Relaxed structures: IrB

Films of IrB were cut with (001), (010) or (100) faces. Each has the bulk's composition, and bare surfaces. The in-plane lattice was held at the bulk's, and all atoms relaxed.

The (001) surface of IrB (Pnma), 8.1 Å film, relaxed in PBEsol (Quantum ESPRESSO):
16
Lattice="5.7402 0 0 0 3.8196 0 0 0 19.1529" pbc="T T F"
Ir 1.314 0.955 6.61
B 3.395 0.955 6.588
B 2.346 2.865 6.588
Ir 4.426 2.865 6.611
B 0.555 0.955 8.555
Ir 4.205 0.955 8.586
Ir 1.535 2.865 8.585
B 5.185 2.865 8.555
Ir 1.335 0.955 10.567
B 3.425 0.955 10.598
B 2.315 2.865 10.598
Ir 4.405 2.865 10.568
Ir 4.185 0.955 12.543
Ir 1.556 2.865 12.542
B 0.524 0.955 12.564
B 5.216 2.865 12.565

The (010) surface of IrB (Pnma), 7.6 Å film, relaxed in PBEsol (Quantum ESPRESSO):
16
Lattice="4.0383 0 0 0 5.7402 0 0 0 18.7345" pbc="T T F"
Ir 2.019 1.59 6.549
B 0 2.425 6.542
Ir 0 4.46 6.549
B 2.019 5.295 6.542
B 2.019 0.596 8.379
Ir 0 1.372 8.419
B 0 3.466 8.379
Ir 2.019 4.242 8.419
Ir 2.019 1.498 10.316
Ir 0 4.369 10.316
B 0 2.274 10.355
B 2.019 5.144 10.355
B 2.019 0.446 12.192
Ir 0 1.28 12.185
B 0 3.316 12.192
Ir 2.019 4.15 12.185

The (100) surface of IrB (Pnma), 11.5 Å film, relaxed in PBEsol (Quantum ESPRESSO):
16
Lattice="3.8196 0 0 0 4.0383 0 0 0 23.3851" pbc="T T F"
B 2.865 0.002 6.684
Ir 2.865 2.021 7.304
Ir 0.955 0.002 7.393
B 0.955 2.021 8.226
B 2.865 2.02 9.403
Ir 2.865 0.001 10.153
Ir 0.955 2.02 10.344
B 0.955 0.001 11.14
B 2.865 4.038 12.245
Ir 2.865 2.018 13.041
Ir 0.955 4.038 13.232
B 0.955 2.018 13.982
B 2.865 2.017 15.16
Ir 2.865 4.036 15.992
Ir 0.955 2.017 16.081
B 0.955 4.036 16.702
